Relaxed structures: R-3 Mo3Te4(01-12) on P63/mcm Ti5Si3(10-10)

1 cell of Mo3Te4(01-12) on 2 of Ti5Si3(10-10), with [01-1-1] along [1-210]; the film is strained by +4.6% and −0.7% in the plane and −0.2% along its normal. The learned potential PET-MAD placed the film on the substrate, for up to three pairs of terminations. DFT then relaxed up to 6 Å on each side of the interface, with the rest of the substrate held and the rest of the film rigid, and the same atoms of each slab alone.

The strained slab of R-3 Mo3Te4(01-12) alone (18 Mo and 24 Te atoms), relaxed in r2SCAN+rVV10:
42
Lattice="0 7.44 0 -10.207 0 0 0 0 28.8" pbc="T T F"
Te -6.059 6.831 6.67
Te -4.685 2.926 7.007
Mo -6.929 1.673 7.938
Mo -4.554 0.639 8.527
Te -9.21 0.42 8.69
Te -7.816 4.058 8.939
Mo -6.731 6.828 9.356
Mo -5.371 2.979 9.697
Te -4.192 5.774 9.956
Te -2.812 1.976 10.145
Mo -7.581 1.651 10.559
Mo -5.147 0.717 11.142
Te -0.964 6.386 11.568
Te -9.778 2.7 11.961
Te -7.376 6.709 11.985
Te -6.017 3.068 12.322
Mo -1.817 1.255 12.771
Mo -9.651 0.288 13.398
Te -4.162 0.026 13.707
Te -2.766 3.678 13.805
Mo -1.651 6.448 14.212
Mo -0.288 2.647 14.595
Te -9.376 5.423 14.998
Te -7.979 1.637 15.101
Mo -2.486 1.369 15.413
Mo -0.115 0.406 16.038
Te -6.119 5.982 16.403
Te -4.74 2.356 16.823
Te -2.331 6.354 16.836
Te -0.976 2.737 17.238
Mo -6.963 0.869 17.643
Mo -4.581 7.334 18.224
Te -9.319 7.093 18.614
Te -7.892 3.301 18.752
Mo -6.746 6.04 19.075
Mo -5.367 2.189 19.48
Te -4.272 4.954 19.825
Te -2.92 1.067 20.046
Mo -7.553 0.995 20.262
Mo -5.279 7.35 20.859
Te -7.553 6.083 21.71
Te -6.024 2.238 22.147

The interface (18 Mo, 24 Si, 24 Te and 40 Ti atoms), relaxed in r2SCAN+rVV10:
106
Lattice="0 7.44 0 -10.207 0 0 0 0 40.96" pbc="T T F"
Si -8.931 2.251 6.578
Si -3.827 2.251 6.578
Si -6.381 5.204 6.577
Si -1.277 5.204 6.577
Ti -7.657 0.009 6.949
Ti -5.103 0.006 6.946
Ti -2.553 0.009 6.949
Ti 0 0.006 6.946
Ti -6.374 2.777 7.436
Ti -1.27 2.777 7.436
Ti -8.929 4.681 7.42
Ti -3.825 4.681 7.42
Si -6.377 0.818 9.081
Si -1.274 0.818 9.081
Ti -8.93 1.898 9.116
Ti -3.826 1.898 9.116
Ti -6.382 5.544 9.116
Ti -1.278 5.544 9.116
Si -8.933 6.625 9.079
Si -3.829 6.625 9.079
Ti -6.381 2.793 10.695
Ti -1.277 2.793 10.695
Ti -8.933 4.647 10.693
Ti -3.83 4.647 10.693
Ti -7.655 0.001 11.222
Ti -5.103 0 11.223
Ti -2.552 0.001 11.222
Ti 0.001 0 11.223
Si -8.931 2.261 11.604
Si -3.828 2.261 11.604
Si -6.379 5.179 11.604
Si -1.276 5.179 11.604
Si -6.379 1.459 12.994
Si -1.276 1.459 12.994
Si -8.931 5.981 12.994
Si -3.828 5.981 12.994
Ti -10.198 3.719 13.398
Ti -7.66 3.721 13.38
Ti -5.107 3.723 13.398
Ti -2.543 3.724 13.376
Ti -8.934 0.937 13.925
Ti -3.819 0.928 13.878
Ti -6.377 6.515 13.947
Ti -1.284 6.513 13.934
Ti -6.359 1.872 15.448
Ti -1.242 1.87 15.532
Si -3.785 2.889 15.509
Si -1.267 4.511 15.54
Ti -3.849 5.511 15.486
Ti -8.943 5.576 15.483
Si -8.885 2.926 15.582
Si -6.447 4.498 15.558
Ti -3.878 0.745 16.824
Ti -1.22 6.573 17.01
Ti -8.854 0.909 17.108
Ti -6.402 6.407 17.18
Ti -5.133 3.619 17.634
Ti -2.531 3.687 17.687
Ti -10.168 3.796 17.737
Si -6.423 1.334 17.885
Ti -7.614 3.647 17.887
Si -3.917 5.924 17.967
Si -8.829 5.97 17.998
Si -1.04 1.51 18.09
Te -3.668 1.73 19.231
Te -1.451 5.564 19.549
Mo -4.039 4.423 20.104
Mo -1.756 3.071 20.72
Te -6.506 3.217 20.783
Te -5.081 6.67 21.394
Mo -4.091 2.021 21.739
Mo -2.584 5.532 22.051
Te -1.533 0.873 22.336
Te -0.062 4.409 22.48
Mo -4.839 4.317 22.812
Mo -2.449 3.276 23.422
Te -8.485 1.389 23.921
Te -4.709 1.901 24.325
Te -7.094 5.191 24.312
Te -3.258 5.598 24.663
Mo -9.343 3.731 25.11
Mo -6.969 2.763 25.738
Te -1.48 2.501 26.047
Te -0.085 6.153 26.145
Mo -9.176 1.483 26.552
Mo -7.813 5.122 26.934
Te -6.694 0.458 27.338
Te -5.298 4.112 27.441
Mo -10.011 3.845 27.752
Mo -7.64 2.882 28.378
Te -3.438 1.017 28.743
Te -9.857 1.389 29.175
Te -2.058 4.832 29.163
Te -8.501 5.212 29.577
Mo -4.282 3.344 29.982
Mo -1.899 2.369 30.564
Te -6.637 2.128 30.954
Te -5.21 5.776 31.091
Mo -4.064 1.075 31.414
Mo -2.685 4.665 31.819
Te -1.59 7.429 32.164
Te -0.238 3.542 32.386
Mo -4.871 3.47 32.601
Mo -2.597 2.386 33.199
Te -4.871 1.118 34.05
Te -3.342 4.713 34.486

The interface (18 Mo, 24 Si, 24 Te and 40 Ti atoms), relaxed in r2SCAN+rVV10:
106
Lattice="0 7.44 0 -10.207 0 0 0 0 40.96" pbc="T T F"
Ti -8.931 1.011 6.671
Ti -3.827 1.011 6.671
Ti -6.381 6.434 6.671
Ti -1.278 6.434 6.671
Ti -10.205 3.72 7.099
Ti -7.658 3.722 7.096
Ti -5.101 3.72 7.099
Ti -2.555 3.722 7.096
Si -6.378 1.453 7.315
Si -1.275 1.453 7.315
Si -8.932 5.988 7.32
Si -3.828 5.988 7.32
Si -8.929 2.285 8.861
Si -3.825 2.285 8.861
Si -6.378 5.155 8.86
Si -1.275 5.155 8.86
Ti -7.655 0 9.157
Ti -5.104 0.001 9.159
Ti -2.551 0 9.157
Ti 0 0.001 9.159
Ti -6.379 2.781 9.742
Ti -1.276 2.781 9.742
Ti -8.931 4.658 9.742
Ti -3.828 4.658 9.742
Si -6.379 0.802 11.329
Si -1.276 0.802 11.329
Ti -8.931 1.86 11.329
Ti -3.828 1.86 11.329
Ti -6.379 5.58 11.329
Ti -1.276 5.58 11.329
Si -8.931 6.638 11.329
Si -3.828 6.638 11.329
Ti -6.393 2.805 12.919
Ti -1.285 2.791 12.93
Ti -3.813 4.637 12.911
Ti -8.918 4.654 12.947
Ti -2.543 0.006 13.477
Ti -10.195 7.437 13.477
Ti -7.654 7.437 13.506
Ti -5.102 7.435 13.452
Si -3.879 2.248 13.843
Si -8.953 2.256 13.847
Si -1.241 5.19 13.836
Si -6.343 5.186 13.857
Si -6.303 1.482 15.219
Si -3.842 5.985 15.208
Si -1.248 1.437 15.265
Si -8.962 5.97 15.303
Ti -7.65 3.698 15.54
Ti -2.538 3.726 15.476
Ti -5.075 3.746 15.667
Ti -0.015 3.708 15.655
Ti -8.933 0.939 16.142
Ti -6.324 6.552 16.148
Ti -3.788 0.908 16.151
Ti -1.319 6.474 16.165
Si -8.802 2.949 17.64
Si -6.659 4.588 17.625
Ti -6.136 2.036 17.734
Si -3.512 2.913 17.666
Ti -3.929 5.566 17.661
Ti -1.101 1.86 17.8
Si -1.528 4.463 17.757
Ti -9.261 5.396 17.91
Te -7.604 0.025 18.718
Te -5.483 3.974 19.779
Mo -8.379 2.566 20.034
Te -0.654 1.308 20.568
Mo -6.123 1.415 20.74
Te -9.503 4.926 21.001
Mo -8.415 0.245 21.421
Mo -7.052 3.809 21.963
Te -5.932 6.577 22.254
Te -4.509 2.736 22.539
Mo -9.295 2.498 22.583
Mo -6.941 1.51 23.309
Te -2.715 6.996 23.805
Te -9.196 0.069 24.013
Te -1.287 3.34 24.198
Te -7.827 3.788 24.55
Mo -3.554 1.881 24.999
Mo -1.18 0.913 25.627
Te -5.899 0.652 25.936
Te -4.503 4.303 26.034
Mo -3.387 7.073 26.441
Mo -2.025 3.272 26.823
Te -0.905 6.048 27.227
Te -9.716 2.263 27.33
Mo -4.222 1.995 27.642
Mo -1.852 1.032 28.267
Te -7.856 6.608 28.632
Te -6.477 2.982 29.052
Te -4.068 6.979 29.065
Te -2.712 3.363 29.466
Mo -8.7 1.494 29.871
Mo -6.317 0.519 30.453
Te -0.848 0.279 30.843
Te -9.628 3.926 30.98
Mo -8.482 6.665 31.303
Mo -7.103 2.815 31.709
Te -6.008 5.579 32.053
Te -4.657 1.693 32.275
Mo -9.29 1.621 32.491
Mo -7.015 0.536 33.088
Te -9.29 6.709 33.939
Te -7.761 2.863 34.376
